Relaxed structures from a DFT study of Sb on B's site at the intrinsic stacking fault on (111) in BN (F-43m)

They can include metastable forms and reference structures, such as a clean host or a free molecule. Learned potentials proposed many of the starting structures, and made any amorphous part.

A guest at one site (B131N132Sb), relaxed in r2SCAN:
264
Lattice="7.6573 -4.4209 0 0 8.8419 0 0 0 22.9619" pbc="T T T"
B 3.837 -2.209 -0.002
B 6.389 -2.208 0
B 0.006 0.002 -0.002
B 2.56 0.002 -0.001
B 5.114 0.002 -0.002
B 1.283 2.215 -0.001
B 3.835 2.213 -0.001
B 0.007 4.426 -0.002
B 2.559 4.426 -0.002
B 1.283 6.636 0
N 3.834 -2.209 1.555
N 6.386 -2.209 1.556
N 0.004 0.002 1.555
N 2.557 0.002 1.555
N 5.11 0.001 1.555
N 1.281 2.212 1.555
N 3.833 2.212 1.556
N 6.385 2.212 1.554
N 0.004 4.424 1.555
N 2.557 4.424 1.555
N 5.109 4.422 1.554
N 1.281 6.634 1.556
B 5.109 -2.946 2.073
B 1.28 -0.735 2.073
B 3.833 -0.736 2.072
B 6.385 -0.736 2.073
B 0.004 1.475 2.073
B 2.556 1.475 2.073
B 5.109 1.475 2.072
B 1.28 3.686 2.072
B 3.832 3.685 2.072
B 6.384 3.685 2.072
B 0.004 5.896 2.073
B 2.556 5.896 2.073
N 5.107 -2.948 3.629
N 1.278 -0.736 3.63
N 3.831 -0.737 3.629
N 6.383 -0.737 3.629
N 0.002 1.473 3.63
N 2.554 1.474 3.63
N 5.106 1.473 3.629
N 1.278 3.684 3.629
N 3.83 3.684 3.629
N 6.382 3.684 3.629
N 0.002 5.895 3.629
N 2.554 5.895 3.629
B 6.382 -3.685 4.147
B 2.553 -1.474 4.147
B 5.106 -1.474 4.147
B 1.277 0.736 4.148
B 3.829 0.736 4.147
B 6.382 0.736 4.146
B 0.001 2.947 4.147
B 2.553 2.947 4.147
B 5.105 2.947 4.147
B 1.277 5.158 4.147
B 3.83 5.157 4.146
B 0.001 7.368 4.147
N 5.104 -1.475 5.703
N 7.656 -1.476 5.704
N 1.275 0.735 5.705
N 3.827 0.735 5.704
N 6.38 0.735 5.702
N 2.551 2.945 5.704
N 5.103 2.945 5.704
N 7.656 2.946 5.704
N 1.275 5.156 5.703
N 3.828 5.156 5.702
N 6.38 5.156 5.704
N 2.551 7.367 5.704
B 6.38 -2.213 6.222
B 2.55 -0.002 6.223
B 5.103 -0.001 6.219
B 7.656 -0.002 6.22
B 1.275 2.208 6.223
B 3.826 2.208 6.222
B 6.379 2.208 6.22
B 2.551 4.419 6.219
B 5.102 4.419 6.22
B 7.656 4.419 6.223
B 1.274 6.63 6.222
B 3.827 6.63 6.22
N 6.377 -2.214 7.78
N 2.548 -0.003 7.781
N 5.101 -0.002 7.775
N 7.654 -0.004 7.776
N 1.273 2.207 7.781
N 3.823 2.206 7.781
N 6.377 2.206 7.777
N 2.55 4.417 7.775
N 5.1 4.418 7.777
N 7.653 4.418 7.781
N 1.272 6.628 7.78
N 3.824 6.629 7.776
B 7.654 -2.952 8.3
B 3.827 -0.739 8.293
B 6.374 -0.739 8.292
B 2.546 1.469 8.301
B 5.1 1.47 8.295
B 7.653 1.467 8.294
B 1.274 3.682 8.293
B 3.824 3.68 8.295
B 6.374 3.679 8.293
B 2.548 5.888 8.292
B 5.098 5.892 8.294
B 1.271 8.103 8.3
N 3.828 -0.741 9.846
N 6.371 -0.737 9.847
N 7.649 1.464 9.849
N 1.273 3.684 9.847
N 6.369 3.676 9.845
N 2.548 5.884 9.847
N 5.094 5.891 9.849
N 7.65 -2.951 9.86
N 2.544 1.468 9.865
N 5.097 1.47 9.853
N 3.822 3.678 9.853
N 1.27 8.099 9.86
B 5.1 -1.479 10.376
B 7.65 -1.46 10.362
B 1.266 0.73 10.397
B 3.826 0.73 10.376
B 6.37 0.734 10.375
B 2.546 2.947 10.376
B 5.095 2.941 10.377
B 7.64 2.934 10.366
B 3.821 5.149 10.375
B 6.362 5.148 10.366
B 1.27 5.154 10.376
B 2.562 7.353 10.362
N 7.64 -1.434 11.91
N 3.831 0.729 11.947
N 6.363 0.736 11.949
N 7.629 2.917 11.919
N 2.547 2.951 11.947
N 3.82 5.141 11.949
N 6.342 5.147 11.92
N 2.579 7.332 11.91
N 5.096 -1.478 11.957
N 1.261 0.727 11.998
N 5.094 2.94 11.956
N 1.269 5.151 11.957
B 7.55 -2.877 12.422
B 1.285 7.975 12.422
B 3.823 -0.745 12.476
B 6.356 -0.718 12.482
B 7.638 1.45 12.484
B 2.578 1.487 12.457
B 5.103 1.474 12.488
B 1.267 3.682 12.476
B 3.829 3.681 12.488
B 6.373 3.679 12.47
B 2.557 5.862 12.482
B 5.075 5.888 12.484
N 7.303 -2.687 13.867
N 1.325 7.664 13.865
N 2.716 1.567 14.009
N 6.381 3.683 14.048
N 3.81 -0.743 14.063
N 6.316 -0.668 14.078
N 7.619 1.407 14.074
N 5.12 1.485 14.079
N 1.263 3.67 14.063
N 3.847 3.69 14.079
N 2.581 5.802 14.078
N 5.03 5.894 14.074
B 5.077 -1.465 14.601
B 7.572 -1.391 14.566
B 3.874 0.743 14.604
B 6.356 0.745 14.611
B 7.649 2.861 14.573
B 2.581 2.982 14.604
B 5.112 2.951 14.599
B 1.271 5.127 14.601
B 3.824 5.131 14.611
B 6.304 5.192 14.573
B 2.582 7.252 14.566
Sb 1.102 0.634 14.659
N 6.385 -3.667 16.18
N 2.55 -1.472 16.172
N 5.103 -1.468 16.174
N 3.846 0.743 16.189
N 6.385 0.74 16.185
N 0.001 2.943 16.173
N 2.567 2.958 16.189
N 5.12 2.955 16.175
N 1.281 5.151 16.174
N 3.834 5.158 16.185
N 0.018 7.362 16.18
N 1.368 0.79 16.614
B 3.834 -2.208 16.703
B 6.383 -2.204 16.702
B 5.118 0.003 16.709
B 3.846 2.219 16.708
B 6.393 2.213 16.707
B 0.006 4.423 16.703
B 2.562 4.43 16.709
B 5.113 4.428 16.707
B 1.283 6.629 16.702
B 0.008 0.004 16.785
B 2.607 0.005 16.822
B 1.309 2.254 16.822
N 3.843 -2.209 18.275
N 6.391 -2.204 18.274
N 5.12 0.001 18.278
N 3.839 2.216 18.276
N 6.388 2.216 18.275
N 0.009 4.431 18.275
N 2.562 4.432 18.278
N 5.114 4.423 18.275
N 7.646 4.413 18.33
N 1.287 6.636 18.274
N 2.608 -0.022 18.355
N 1.285 2.268 18.355
B 5.116 -2.945 18.793
B 1.292 -0.742 18.826
B 3.86 -0.746 18.832
B 6.395 -0.731 18.796
B 0.004 1.489 18.826
B 2.572 1.484 18.833
B 5.116 1.476 18.796
B 1.285 3.714 18.833
B 3.837 3.691 18.796
B 6.381 3.683 18.818
B 0.008 5.902 18.793
B 2.565 5.902 18.796
N 5.116 -2.945 20.359
N 1.286 -0.737 20.375
N 3.853 -0.741 20.382
N 6.393 -0.733 20.361
N 0.006 1.481 20.375
N 2.567 1.481 20.379
N 5.114 1.477 20.36
N 1.286 3.706 20.382
N 3.836 3.689 20.36
N 6.382 3.684 20.372
N 0.008 5.901 20.359
N 2.563 5.902 20.361
B 6.387 -3.682 20.886
B 2.566 -1.472 20.889
B 5.121 -1.473 20.888
B 1.285 0.741 20.889
B 3.843 0.739 20.889
B 6.391 0.741 20.878
B 5.11 2.949 20.883
B 0.009 2.957 20.889
B 2.562 2.958 20.889
B 1.285 5.17 20.888
B 3.838 5.163 20.878
B 0.006 7.37 20.886
N 6.387 -3.682 22.443
N 2.561 -1.471 22.444
N 5.117 -1.473 22.445
N 1.283 0.74 22.444
N 3.838 0.739 22.444
N 6.388 0.74 22.439
N 5.109 2.949 22.442
N 0.007 2.952 22.444
N 2.56 2.953 22.444
N 1.283 5.166 22.445
N 3.836 5.161 22.439
N 0.006 7.371 22.443
B 6.386 2.213 22.959
B 5.11 4.423 22.959

A guest at one site (B131N132Sb), relaxed in r2SCAN:
264
Lattice="7.6573 -4.4209 0 0 8.8419 0 0 0 22.9619" pbc="T T T"
B 6.383 -2.219 0.002
B 2.554 -0.009 0.001
B 5.107 -0.009 0
B 1.277 2.203 0
B 3.828 2.202 0.002
B 6.38 2.201 0
B 0.001 4.414 -0.002
B 2.553 4.414 -0.002
B 5.104 4.411 0
B 1.277 6.623 0.001
B 3.831 6.622 0
B 0 8.833 0.001
N 6.383 -2.217 1.558
N 2.553 -0.006 1.557
N 5.106 -0.006 1.557
N 1.277 2.205 1.557
N 3.828 2.204 1.558
N 6.381 2.204 1.557
N 0.001 4.416 1.556
N 2.553 4.416 1.556
N 5.105 4.415 1.557
N 1.277 6.626 1.558
N 3.83 6.625 1.557
N 0 8.836 1.557
B 3.83 -0.742 2.074
B 6.382 -0.742 2.074
B 0.001 1.468 2.075
B 2.553 1.468 2.075
B 5.105 1.468 2.075
B 1.277 3.679 2.074
B 3.829 3.679 2.074
B 6.381 3.679 2.074
B 0 5.89 2.074
B 2.553 5.89 2.074
B 5.106 5.889 2.075
B 1.277 8.1 2.075
N 3.829 -0.74 3.631
N 6.382 -0.74 3.631
N 0.001 1.471 3.632
N 2.553 1.471 3.632
N 5.105 1.471 3.631
N 1.277 3.682 3.631
N 3.829 3.681 3.631
N 6.381 3.681 3.631
N 0 5.892 3.631
N 2.553 5.892 3.631
N 5.106 5.892 3.631
N 1.277 8.103 3.631
B 5.106 -1.476 4.148
B 1.277 0.735 4.149
B 3.829 0.735 4.149
B 6.382 0.735 4.148
B 0.001 2.945 4.149
B 2.553 2.945 4.149
B 5.105 2.945 4.148
B 1.277 5.156 4.149
B 3.829 5.156 4.148
B 6.382 5.156 4.149
B 0.001 7.367 4.149
B 2.553 7.367 4.149
N 6.382 -3.684 5.706
N 2.553 -1.473 5.706
N 5.106 -1.473 5.705
N 1.277 0.737 5.707
N 3.829 0.737 5.706
N 6.381 0.737 5.704
N 0.001 2.948 5.706
N 2.553 2.948 5.706
N 5.105 2.948 5.705
N 1.277 5.159 5.706
N 3.829 5.158 5.704
N 0.001 7.369 5.706
B 3.829 -2.209 6.221
B 6.382 -2.209 6.224
B 0.001 0.002 6.224
B 2.552 0.002 6.224
B 5.105 0.001 6.222
B 1.277 2.212 6.225
B 3.829 2.212 6.224
B 6.382 2.211 6.221
B 0 4.423 6.222
B 2.553 4.423 6.222
B 5.106 4.422 6.222
B 1.277 6.634 6.224
N 3.828 -2.207 7.777
N 6.382 -2.207 7.781
N 0.001 0.004 7.783
N 2.552 0.004 7.783
N 5.105 0.004 7.778
N 1.277 2.214 7.782
N 3.829 2.214 7.781
N 6.383 2.214 7.777
N 0 4.426 7.778
N 2.554 4.426 7.778
N 5.106 4.425 7.778
N 1.277 6.637 7.783
B 5.103 -2.942 8.294
B 1.277 -0.73 8.303
B 3.829 -0.735 8.294
B 6.38 -0.731 8.295
B 0.002 1.478 8.302
B 2.552 1.478 8.302
B 5.108 1.479 8.294
B 1.277 3.691 8.295
B 3.831 3.69 8.295
B 6.381 3.686 8.294
B 0.001 5.899 8.297
B 2.552 5.899 8.297
N 5.1 -2.939 9.849
N 3.832 -0.736 9.848
N 5.111 1.482 9.849
N 1.277 3.697 9.847
N 6.379 3.685 9.848
N 7.656 -2.94 9.862
N 1.277 -0.728 9.867
N 6.378 -0.726 9.851
N 2.555 1.481 9.862
N 3.832 3.694 9.851
N 0.002 5.902 9.855
N 2.552 5.902 9.855
B 2.557 -1.469 10.378
B 5.106 -1.468 10.378
B 7.655 -1.453 10.368
B 1.277 0.748 10.399
B 3.846 0.735 10.364
B 6.385 0.747 10.377
B 2.555 2.968 10.368
B 5.105 2.953 10.378
B 7.654 2.952 10.378
B 1.277 5.168 10.379
B 3.826 5.167 10.377
B 6.365 5.156 10.364
N 2.56 -1.473 11.949
N 7.647 -1.436 11.921
N 3.873 0.73 11.912
N 7.651 2.948 11.949
N 2.564 2.985 11.921
N 6.338 5.151 11.912
N 5.104 -1.465 11.959
N 1.277 0.754 12
N 6.391 0.752 11.951
N 5.107 2.955 11.959
N 1.277 5.169 11.958
N 3.82 5.173 11.951
B 7.542 -2.891 12.424
B 2.669 1.53 12.424
B 3.833 -0.729 12.477
B 6.371 -0.709 12.486
B 5.135 1.485 12.484
B 1.277 3.692 12.472
B 3.839 3.712 12.486
B 6.378 3.692 12.477
B 0.002 5.895 12.49
B 2.551 5.895 12.49
B 5.075 5.906 12.484
B 1.277 8.075 12.459
N 7.253 -2.771 13.868
N 2.958 1.65 13.868
N 1.277 3.683 14.05
N 1.277 7.916 14.011
N 3.824 -0.719 14.065
N 6.344 -0.672 14.076
N 5.198 1.494 14.079
N 3.867 3.749 14.076
N 6.386 3.702 14.065
N 0.004 5.874 14.081
N 2.55 5.874 14.081
N 5.012 5.915 14.079
B 5.083 -1.455 14.603
B 7.589 -1.425 14.575
B 3.944 0.768 14.568
B 6.402 0.753 14.612
B 7.641 2.904 14.606
B 2.622 2.996 14.575
B 5.128 2.966 14.603
B 1.277 5.148 14.601
B 3.809 5.174 14.612
B 6.267 5.189 14.568
B 2.57 7.325 14.606
Sb 1.277 0.938 14.661
N 6.385 -3.684 16.174
N 5.098 -1.476 16.176
N 7.644 -1.487 16.182
N 3.825 0.737 16.174
N 6.383 0.731 16.187
N 2.567 2.934 16.182
N 5.113 2.945 16.176
N 7.655 2.928 16.191
N 1.277 5.139 16.177
N 3.827 5.151 16.187
N 2.556 7.349 16.191
N 1.277 0.629 16.615
B 6.377 -2.216 16.704
B 5.105 -0.007 16.705
B 7.655 -0.012 16.709
B 3.834 2.205 16.704
B 6.378 2.196 16.711
B 2.556 4.409 16.709
B 5.106 4.414 16.705
B 1.277 6.611 16.709
B 3.833 6.617 16.711
B 2.575 -0.051 16.824
B 1.277 2.201 16.787
B 7.635 4.37 16.824
N 6.381 -2.223 18.276
N 5.11 -0.014 18.277
N 1.277 2.223 18.332
N 3.83 2.197 18.276
N 6.376 2.195 18.28
N 0.002 4.411 18.277
N 2.551 4.411 18.277
N 5.101 4.407 18.277
N 1.277 6.618 18.278
N 3.835 6.616 18.28
N 2.599 -0.038 18.357
N 7.612 4.383 18.357
B 7.646 -2.96 18.828
B 3.852 -0.76 18.834
B 6.385 -0.749 18.795
B 2.565 1.461 18.828
B 5.105 1.458 18.797
B 7.655 1.461 18.798
B 1.277 3.683 18.82
B 3.826 3.672 18.795
B 6.359 3.661 18.834
B 2.556 5.882 18.798
B 5.106 5.879 18.797
B 1.277 8.082 18.834
N 7.654 -2.957 20.377
N 3.844 -0.757 20.383
N 6.384 -0.749 20.361
N 2.557 1.464 20.377
N 5.104 1.46 20.362
N 1.277 3.682 20.374
N 3.827 3.672 20.361
N 6.367 3.664 20.383
N -0.001 5.884 20.361
N 2.554 5.884 20.361
N 5.107 5.88 20.362
N 1.277 8.088 20.38
B 5.112 -1.489 20.89
B 1.277 0.726 20.891
B 3.834 0.723 20.891
B 6.381 0.725 20.88
B 0 2.94 20.888
B 2.553 2.94 20.888
B 5.099 2.932 20.89
B 7.653 2.932 20.891
B 3.829 5.146 20.88
B 6.377 5.144 20.891
B 1.277 5.151 20.885
B 2.558 7.353 20.891
N 5.11 -1.485 22.446
N 1.277 0.728 22.446
N 3.831 0.727 22.446
N 6.382 0.728 22.441
N 0.001 2.94 22.445
N 2.553 2.94 22.445
N 5.101 2.936 22.446
N 7.656 2.937 22.446
N 3.829 5.148 22.441
N 6.38 5.148 22.446
N 1.277 5.152 22.443
N 2.555 7.357 22.446

A guest at one site (B131N132Sb), relaxed in r2SCAN:
264
Lattice="7.6573 -4.4209 0 0 8.8419 0 0 0 22.9619" pbc="T T T"
B 6.376 -2.208 -0.002
B 3.822 2.212 -0.001
B 1.271 6.635 -0.001
N 7.654 -4.42 1.554
N 3.826 -2.209 1.553
N 6.378 -2.209 1.555
N 2.55 0.001 1.554
N 5.102 0.001 1.553
N 7.654 0.002 1.554
N 1.273 2.212 1.554
N 3.825 2.211 1.555
N 6.377 2.211 1.554
N 2.549 4.423 1.554
N 5.101 4.422 1.554
N 1.273 6.634 1.555
B 5.102 -2.947 2.071
B 7.655 -2.946 2.072
B 1.274 -0.735 2.072
B 3.827 -0.736 2.071
B 6.379 -0.736 2.071
B 2.55 1.474 2.072
B 5.102 1.474 2.072
B 7.655 1.475 2.072
B 1.274 3.686 2.071
B 3.826 3.685 2.072
B 6.378 3.685 2.071
B 2.55 5.896 2.072
N 5.105 -2.948 3.628
N 1.276 -0.737 3.629
N 3.829 -0.737 3.628
N 6.381 -0.737 3.628
N 0 1.473 3.629
N 2.552 1.473 3.629
N 5.104 1.473 3.628
N 1.276 3.684 3.628
N 3.828 3.684 3.628
N 6.381 3.684 3.628
N 0 5.895 3.628
N 2.552 5.895 3.628
B 6.382 -3.685 4.146
B 2.553 -1.474 4.146
B 5.106 -1.475 4.146
B 1.277 0.736 4.147
B 3.829 0.736 4.146
B 6.381 0.736 4.145
B 0.001 2.946 4.146
B 2.553 2.946 4.146
B 5.105 2.946 4.146
B 1.277 5.158 4.146
B 3.829 5.157 4.145
B 0.001 7.368 4.146
N 6.384 -3.686 5.703
N 2.555 -1.475 5.703
N 5.108 -1.476 5.703
N 1.279 0.735 5.704
N 3.831 0.735 5.703
N 6.384 0.735 5.701
N 0.003 2.945 5.703
N 2.555 2.945 5.703
N 5.107 2.945 5.702
N 1.279 5.156 5.702
N 3.831 5.156 5.701
N 0.003 7.367 5.703
B 3.832 -2.213 6.219
B 6.385 -2.213 6.221
B 0.004 -0.002 6.221
B 2.556 -0.002 6.222
B 5.109 -0.002 6.219
B 1.279 2.208 6.221
B 3.831 2.208 6.221
B 6.384 2.208 6.219
B 0.003 4.418 6.218
B 2.555 4.418 6.219
B 5.108 4.419 6.218
B 1.28 6.63 6.221
N 6.388 -2.215 7.78
N 0.006 -0.003 7.78
N 2.558 -0.004 7.78
N 5.112 -0.003 7.776
N 1.281 2.206 7.78
N 3.834 2.207 7.779
N 6.387 2.207 7.775
N 0.004 4.417 7.774
N 2.558 4.417 7.775
N 5.11 4.419 7.774
N 1.282 6.628 7.779
N 3.835 6.627 7.776
B 5.111 -2.951 8.294
B 1.282 -0.739 8.299
B 3.837 -0.742 8.292
B 6.387 -0.741 8.294
B 0.008 1.469 8.3
B 2.557 1.469 8.299
B 5.113 1.471 8.293
B 1.28 3.682 8.292
B 3.837 3.682 8.291
B 6.385 3.681 8.292
B 0.006 5.888 8.291
B 2.559 5.888 8.293
N 3.842 -0.745 9.844
N 5.118 1.47 9.848
N 1.281 3.684 9.845
N 3.84 3.684 9.846
N 6.383 3.68 9.845
N 0.006 5.884 9.846
N 2.562 5.885 9.848
N 5.114 -2.951 9.852
N 6.389 -0.743 9.852
N 0.01 1.468 9.864
N 2.561 1.47 9.859
N 1.283 8.098 9.859
B 5.116 -1.481 10.376
B 1.288 0.73 10.396
B 3.849 0.727 10.365
B 6.39 0.727 10.374
B 0.008 2.947 10.375
B 5.112 2.942 10.375
B 7.649 2.932 10.361
B 2.561 2.961 10.361
B 1.284 5.154 10.375
B 3.841 5.154 10.374
B 6.385 5.15 10.375
B 2.571 7.354 10.365
N 3.869 0.726 11.919
N 6.392 0.72 11.948
N 7.632 2.911 11.909
N 0.007 2.951 11.946
N 2.571 2.987 11.909
N 6.381 5.15 11.946
N 3.848 5.157 11.948
N 2.582 7.338 11.918
N 5.117 -1.481 11.955
N 1.293 0.727 11.997
N 5.115 2.943 11.956
N 1.285 5.151 11.956
B 2.661 1.544 12.421
B 1.269 7.975 12.421
B 5.108 -2.947 12.487
B 7.633 -2.934 12.456
B 3.838 -0.742 12.469
B 6.382 -0.74 12.487
B 7.654 1.441 12.481
B 5.136 1.467 12.483
B 1.287 3.681 12.475
B 3.855 3.703 12.481
B 6.389 3.675 12.475
B 2.573 5.87 12.483
N 2.909 1.735 13.865
N 1.228 7.665 13.865
N 7.496 -2.854 14.008
N 3.83 -0.738 14.047
N 5.091 -2.936 14.078
N 6.364 -0.731 14.078
N 7.63 1.381 14.077
N 5.181 1.472 14.073
N 1.291 3.669 14.062
N 6.401 3.678 14.062
N 3.895 3.753 14.077
N 2.592 5.828 14.073
B 5.099 -1.471 14.598
B 7.63 -1.439 14.603
B 6.387 0.709 14.609
B 3.907 0.771 14.572
B 7.629 2.83 14.565
B 2.639 3.03 14.565
B 5.134 2.956 14.6
B 1.283 5.127 14.6
B 3.855 5.166 14.609
B 6.337 5.163 14.603
B 2.562 7.282 14.572
Sb 1.452 0.635 14.658
N 5.091 -1.466 16.174
N 7.644 -1.463 16.188
N 6.377 0.737 16.184
N 3.826 0.754 16.179
N 2.553 2.943 16.171
N 5.109 2.953 16.173
N 1.273 5.151 16.173
N 3.826 5.161 16.184
N 6.365 5.163 16.188
N 0.004 7.37 16.171
N 2.536 7.361 16.179
N 1.185 0.789 16.612
B 6.365 -2.202 16.706
B 5.098 0.007 16.706
B 7.649 0.008 16.708
B 3.828 2.216 16.701
B 6.377 2.213 16.702
B 2.548 4.423 16.702
B 5.093 4.423 16.708
B 1.271 6.628 16.701
B 3.818 6.633 16.706
B 2.546 0.003 16.784
B 1.245 2.254 16.821
B 7.604 4.426 16.821
N 3.823 -2.205 18.274
N 6.372 -2.206 18.275
N 2.565 -0.008 18.329
N 5.097 0.002 18.274
N 7.649 0.011 18.277
N 3.82 2.216 18.273
N 6.368 2.212 18.274
N 2.544 4.431 18.274
N 5.091 4.422 18.277
N 1.267 6.636 18.273
N 1.269 2.268 18.354
N 7.604 4.398 18.354
B 7.639 -2.937 18.831
B 3.83 -0.738 18.817
B 6.374 -0.73 18.795
B 2.55 1.489 18.825
B 5.095 1.475 18.792
B 7.646 1.481 18.795
B 1.269 3.714 18.831
B 3.817 3.69 18.795
B 6.351 3.675 18.831
B 2.546 5.902 18.792
B 5.095 5.897 18.795
B 1.262 8.1 18.825
N 7.644 -2.94 20.378
N 3.829 -0.737 20.371
N 6.375 -0.732 20.359
N 2.548 1.481 20.374
N 5.095 1.476 20.358
N 7.648 1.481 20.36
N 1.268 3.705 20.381
N 3.818 3.688 20.36
N 6.358 3.68 20.381
N 2.545 5.901 20.358
N 5.097 5.897 20.359
N 1.267 8.105 20.374
B 2.548 -1.472 20.885
B 5.101 -1.472 20.882
B 7.649 -1.463 20.888
B 1.269 0.741 20.888
B 3.825 0.739 20.885
B 6.373 0.741 20.877
B 5.091 2.947 20.887
B 7.645 2.948 20.888
B 2.545 2.957 20.888
B 1.269 5.17 20.887
B 3.82 5.162 20.877
B 6.368 5.159 20.888
N 2.548 -1.471 22.442
N 5.102 -1.472 22.441
N 7.651 -1.468 22.443
N 1.27 0.74 22.443
N 3.824 0.739 22.442
N 6.375 0.74 22.438
N 5.094 2.947 22.443
N 7.65 2.949 22.443
N 2.547 2.952 22.443
N 1.271 5.166 22.443
N 3.823 5.161 22.438
N 6.373 5.16 22.443
B 3.825 -2.209 22.958
B 2.548 0.002 22.959
B 5.101 0.002 22.958
B 7.652 0.005 22.959
B 1.271 2.214 22.96
B 6.374 2.212 22.959
B 2.547 4.426 22.959
B 5.098 4.422 22.959
B 7.651 4.423 22.96
